Relaxed structures from a DFT study of CH3CHOH adsorbed on Mo(110)

They can include metastable forms and reference structures, such as a clean host or a free molecule. Learned potentials proposed many of the starting structures, and made any amorphous part.

A slab (C2H5Mo64O), relaxed in rev-vdW-DF2 with the first 32 atoms held:
72
Lattice="10.9074 0 0 -3.6358 10.2836 0 0 0 25" pbc="T T F"
Mo 0 0 6
Mo 2.727 0 6
Mo 5.454 0 6
Mo 8.181 0 6
Mo -0.909 2.571 6
Mo 1.818 2.571 6
Mo 4.545 2.571 6
Mo 7.272 2.571 6
Mo -1.818 5.142 6
Mo 0.909 5.142 6
Mo 3.636 5.142 6
Mo 6.363 5.142 6
Mo -2.727 7.713 6
Mo 0 7.713 6
Mo 2.727 7.713 6
Mo 5.454 7.713 6
Mo 0.909 1.285 8.226
Mo 3.636 1.285 8.226
Mo 6.363 1.285 8.226
Mo 9.089 1.285 8.226
Mo 0 3.856 8.226
Mo 2.727 3.856 8.226
Mo 5.454 3.856 8.226
Mo 8.181 3.856 8.226
Mo -0.909 6.427 8.226
Mo 1.818 6.427 8.226
Mo 4.545 6.427 8.226
Mo 7.272 6.427 8.226
Mo -1.818 8.998 8.226
Mo 0.909 8.998 8.226
Mo 3.636 8.998 8.226
Mo 6.363 8.998 8.226
Mo -0.004 0.01 10.458
Mo 2.723 0 10.456
Mo 8.172 0.012 10.48
Mo -0.9 2.576 10.451
Mo 1.819 2.575 10.453
Mo 4.554 2.567 10.462
Mo 7.282 2.564 10.476
Mo 0.908 5.142 10.467
Mo 3.634 5.141 10.457
Mo 6.36 5.141 10.463
Mo 9.086 5.138 10.467
Mo -0.001 7.716 10.469
Mo 2.73 7.702 10.457
Mo 5.447 7.707 10.458
Mo 8.18 7.712 10.455
Mo 1.827 10.281 10.473
Mo 0.905 1.28 12.593
Mo 3.603 1.275 12.569
Mo 0.012 3.862 12.6
Mo 2.725 3.86 12.598
Mo 5.451 3.874 12.572
Mo 8.185 3.871 12.59
Mo -0.911 6.426 12.601
Mo 1.832 6.425 12.608
Mo 4.543 6.447 12.607
Mo 7.276 6.419 12.609
Mo 6.412 8.949 12.565
Mo -1.826 8.994 12.618
Mo 0.869 8.978 12.579
Mo 3.661 8.993 12.642
Mo 6.356 1.24 12.708
Mo 9.118 1.293 12.657
C 7.328 0.295 14.508
H 5.671 1.799 14.624
O 8.663 0.864 14.83
H 3.716 9.498 14.817
H 9.27 0.138 15.093
C 6.265 1.05 15.269
H 5.503 0.384 15.695
H 6.711 1.69 16.045

A slab (C2H5Mo64O), relaxed in rev-vdW-DF2 with the first 32 atoms held:
72
Lattice="10.9074 0 0 -3.6358 10.2836 0 0 0 25" pbc="T T F"
Mo 0 0 6
Mo 2.727 0 6
Mo 5.454 0 6
Mo 8.181 0 6
Mo -0.909 2.571 6
Mo 1.818 2.571 6
Mo 4.545 2.571 6
Mo 7.272 2.571 6
Mo -1.818 5.142 6
Mo 0.909 5.142 6
Mo 3.636 5.142 6
Mo 6.363 5.142 6
Mo -2.727 7.713 6
Mo 0 7.713 6
Mo 2.727 7.713 6
Mo 5.454 7.713 6
Mo 0.909 1.285 8.226
Mo 3.636 1.285 8.226
Mo 6.363 1.285 8.226
Mo 9.089 1.285 8.226
Mo 0 3.856 8.226
Mo 2.727 3.856 8.226
Mo 5.454 3.856 8.226
Mo 8.181 3.856 8.226
Mo -0.909 6.427 8.226
Mo 1.818 6.427 8.226
Mo 4.545 6.427 8.226
Mo 7.272 6.427 8.226
Mo -1.818 8.998 8.226
Mo 0.909 8.998 8.226
Mo 3.636 8.998 8.226
Mo 6.363 8.998 8.226
Mo -0.002 0.003 10.456
Mo 2.727 -0.001 10.464
Mo 8.171 0.003 10.459
Mo -0.91 2.579 10.466
Mo 1.82 2.573 10.459
Mo 4.551 2.559 10.47
Mo 7.263 2.573 10.478
Mo -1.809 5.145 10.456
Mo 0.909 5.141 10.463
Mo 3.638 5.135 10.458
Mo 6.367 5.14 10.468
Mo -2.728 7.715 10.465
Mo -0.002 7.712 10.466
Mo 2.725 7.712 10.461
Mo 5.453 7.714 10.453
Mo 1.816 10.272 10.45
Mo 0.917 1.289 12.604
Mo 3.62 1.286 12.582
Mo 9.134 1.26 12.586
Mo 2.748 3.848 12.597
Mo 8.171 3.828 12.648
Mo -0.016 3.853 12.6
Mo -0.903 6.419 12.609
Mo 1.816 6.425 12.596
Mo 4.558 6.434 12.588
Mo 7.275 6.469 12.58
Mo -1.811 9.001 12.599
Mo 0.903 8.984 12.606
Mo 3.629 9.004 12.592
Mo 6.36 9.006 12.604
Mo 6.393 1.252 12.66
Mo 5.481 3.908 12.658
C 6.648 3.383 14.533
H 7.776 3.523 14.674
O 6.532 1.903 14.796
H 5.658 1.745 15.212
H 4.917 4.052 15.69
C 6.016 4.124 15.709
H 6.279 5.191 15.664
H 6.382 3.712 16.666

A slab (C2H5Mo64O), relaxed in rev-vdW-DF2 with the first 32 atoms held:
72
Lattice="10.9074 0 0 -3.6358 10.2836 0 0 0 25" pbc="T T F"
Mo 0 0 6
Mo 2.727 0 6
Mo 5.454 0 6
Mo 8.181 0 6
Mo -0.909 2.571 6
Mo 1.818 2.571 6
Mo 4.545 2.571 6
Mo 7.272 2.571 6
Mo -1.818 5.142 6
Mo 0.909 5.142 6
Mo 3.636 5.142 6
Mo 6.363 5.142 6
Mo -2.727 7.713 6
Mo 0 7.713 6
Mo 2.727 7.713 6
Mo 5.454 7.713 6
Mo 0.909 1.285 8.226
Mo 3.636 1.285 8.226
Mo 6.363 1.285 8.226
Mo 9.089 1.285 8.226
Mo 0 3.856 8.226
Mo 2.727 3.856 8.226
Mo 5.454 3.856 8.226
Mo 8.181 3.856 8.226
Mo -0.909 6.427 8.226
Mo 1.818 6.427 8.226
Mo 4.545 6.427 8.226
Mo 7.272 6.427 8.226
Mo -1.818 8.998 8.226
Mo 0.909 8.998 8.226
Mo 3.636 8.998 8.226
Mo 6.363 8.998 8.226
Mo 2.722 0.007 10.479
Mo 5.448 0.008 10.459
Mo 8.179 0 10.453
Mo -0.902 2.571 10.458
Mo 1.831 2.569 10.471
Mo 4.555 2.576 10.451
Mo 7.272 2.573 10.46
Mo -1.818 5.142 10.463
Mo 0.908 5.139 10.459
Mo 3.637 5.142 10.464
Mo 6.362 5.144 10.466
Mo -0.008 7.711 10.466
Mo 2.724 7.713 10.456
Mo 5.452 7.713 10.465
Mo 8.181 7.703 10.456
Mo -3.633 10.28 10.468
Mo 6.353 1.29 12.593
Mo 9.087 1.27 12.588
Mo 0.015 3.839 12.598
Mo 2.72 3.872 12.582
Mo 5.465 3.867 12.606
Mo 8.183 3.858 12.596
Mo -0.912 6.444 12.6
Mo 1.817 6.419 12.604
Mo 4.544 6.42 12.599
Mo 7.281 6.424 12.609
Mo -1.794 9.018 12.649
Mo 0.947 8.966 12.586
Mo 3.627 8.997 12.604
Mo 6.325 8.981 12.58
Mo 0.868 1.242 12.657
Mo 3.679 1.265 12.662
C 1.749 0.317 14.534
H -1.632 9.493 14.671
O 3.102 0.93 14.797
H 2.953 1.809 15.206
H 10.834 0.036 15.66
C 0.837 0.649 15.711
H 0.524 1.706 15.698
H 1.348 0.441 16.669

A slab (C2H5Mo64O), relaxed in rev-vdW-DF2 with the first 32 atoms held:
72
Lattice="10.9074 0 0 -3.6358 10.2836 0 0 0 25" pbc="T T F"
Mo 0 0 6
Mo 2.727 0 6
Mo 5.454 0 6
Mo 8.181 0 6
Mo -0.909 2.571 6
Mo 1.818 2.571 6
Mo 4.545 2.571 6
Mo 7.272 2.571 6
Mo -1.818 5.142 6
Mo 0.909 5.142 6
Mo 3.636 5.142 6
Mo 6.363 5.142 6
Mo -2.727 7.713 6
Mo 0 7.713 6
Mo 2.727 7.713 6
Mo 5.454 7.713 6
Mo 0.909 1.285 8.226
Mo 3.636 1.285 8.226
Mo 6.363 1.285 8.226
Mo 9.089 1.285 8.226
Mo 0 3.856 8.226
Mo 2.727 3.856 8.226
Mo 5.454 3.856 8.226
Mo 8.181 3.856 8.226
Mo -0.909 6.427 8.226
Mo 1.818 6.427 8.226
Mo 4.545 6.427 8.226
Mo 7.272 6.427 8.226
Mo -1.818 8.998 8.226
Mo 0.909 8.998 8.226
Mo 3.636 8.998 8.226
Mo 6.363 8.998 8.226
Mo 2.728 0.002 10.463
Mo 5.454 0.002 10.457
Mo 8.182 0 10.46
Mo 1.809 2.568 10.459
Mo 4.542 2.578 10.47
Mo 7.266 2.578 10.46
Mo 9.997 2.569 10.46
Mo -1.816 5.141 10.461
Mo 0.907 5.138 10.461
Mo 3.647 5.14 10.466
Mo 6.353 5.151 10.468
Mo -0.001 7.715 10.454
Mo 2.734 7.711 10.466
Mo 5.455 7.72 10.463
Mo 8.181 7.709 10.464
Mo 7.271 10.28 10.47
Mo 0.911 1.294 12.606
Mo 3.645 1.262 12.588
Mo 6.358 1.267 12.584
Mo 9.087 1.283 12.597
Mo 0.012 3.863 12.609
Mo 2.698 3.885 12.627
Mo 8.204 3.858 12.586
Mo -0.913 6.434 12.608
Mo 7.3 6.437 12.59
Mo 1.756 6.467 12.573
Mo -1.816 9.003 12.602
Mo 0.903 9.004 12.615
Mo 3.628 8.998 12.58
Mo 6.359 8.995 12.602
Mo 5.479 3.846 12.658
Mo 4.545 6.411 12.69
C 4.179 4.706 14.431
H 3.202 4.178 14.675
H 4.449 6.97 14.68
O 5.262 3.824 14.914
H 4.902 2.908 14.997
C 4.215 6 15.237
H 3.251 6.199 15.727
H 5.019 5.939 15.984

A slab (C2H5Mo64O), relaxed in rev-vdW-DF2 with the first 32 atoms held:
72
Lattice="10.9074 0 0 -3.6358 10.2836 0 0 0 25" pbc="T T F"
Mo 0 0 6
Mo 2.727 0 6
Mo 5.454 0 6
Mo 8.181 0 6
Mo -0.909 2.571 6
Mo 1.818 2.571 6
Mo 4.545 2.571 6
Mo 7.272 2.571 6
Mo -1.818 5.142 6
Mo 0.909 5.142 6
Mo 3.636 5.142 6
Mo 6.363 5.142 6
Mo -2.727 7.713 6
Mo 0 7.713 6
Mo 2.727 7.713 6
Mo 5.454 7.713 6
Mo 0.909 1.285 8.226
Mo 3.636 1.285 8.226
Mo 6.363 1.285 8.226
Mo 9.089 1.285 8.226
Mo 0 3.856 8.226
Mo 2.727 3.856 8.226
Mo 5.454 3.856 8.226
Mo 8.181 3.856 8.226
Mo -0.909 6.427 8.226
Mo 1.818 6.427 8.226
Mo 4.545 6.427 8.226
Mo 7.272 6.427 8.226
Mo -1.818 8.998 8.226
Mo 0.909 8.998 8.226
Mo 3.636 8.998 8.226
Mo 6.363 8.998 8.226
Mo -1.8 5.163 10.44
Mo 1.786 10.254 10.418
Mo 2.72 0.003 10.462
Mo 8.17 0.006 10.472
Mo 10.891 0.014 10.474
Mo -0.91 2.576 10.463
Mo 1.818 2.57 10.464
Mo 4.55 2.561 10.471
Mo 7.271 2.568 10.47
Mo 0.915 5.138 10.466
Mo 3.653 5.126 10.472
Mo 6.365 5.137 10.469
Mo -2.729 7.723 10.463
Mo -0.004 7.707 10.463
Mo 2.732 7.702 10.464
Mo 5.452 7.712 10.451
Mo 0.879 1.301 12.604
Mo 3.646 1.277 12.601
Mo 6.353 1.251 12.6
Mo 2.764 3.841 12.605
Mo -0.007 3.857 12.603
Mo 8.232 3.89 12.563
Mo -0.892 6.439 12.604
Mo 1.814 6.426 12.596
Mo 4.579 6.41 12.617
Mo 7.274 6.479 12.581
Mo -1.806 8.998 12.598
Mo 0.896 9.002 12.592
Mo 3.641 8.961 12.588
Mo 6.338 9.007 12.612
Mo 9.069 1.257 12.69
Mo 5.452 3.893 12.682
O 7.091 3.331 14.443
C 7.407 1.828 14.489
H 8.539 1.806 14.665
H 7.214 3.795 15.303
H 5.69 1.309 15.72
H 7.07 0.192 15.834
C 6.787 1.251 15.751
H 7.149 1.77 16.66
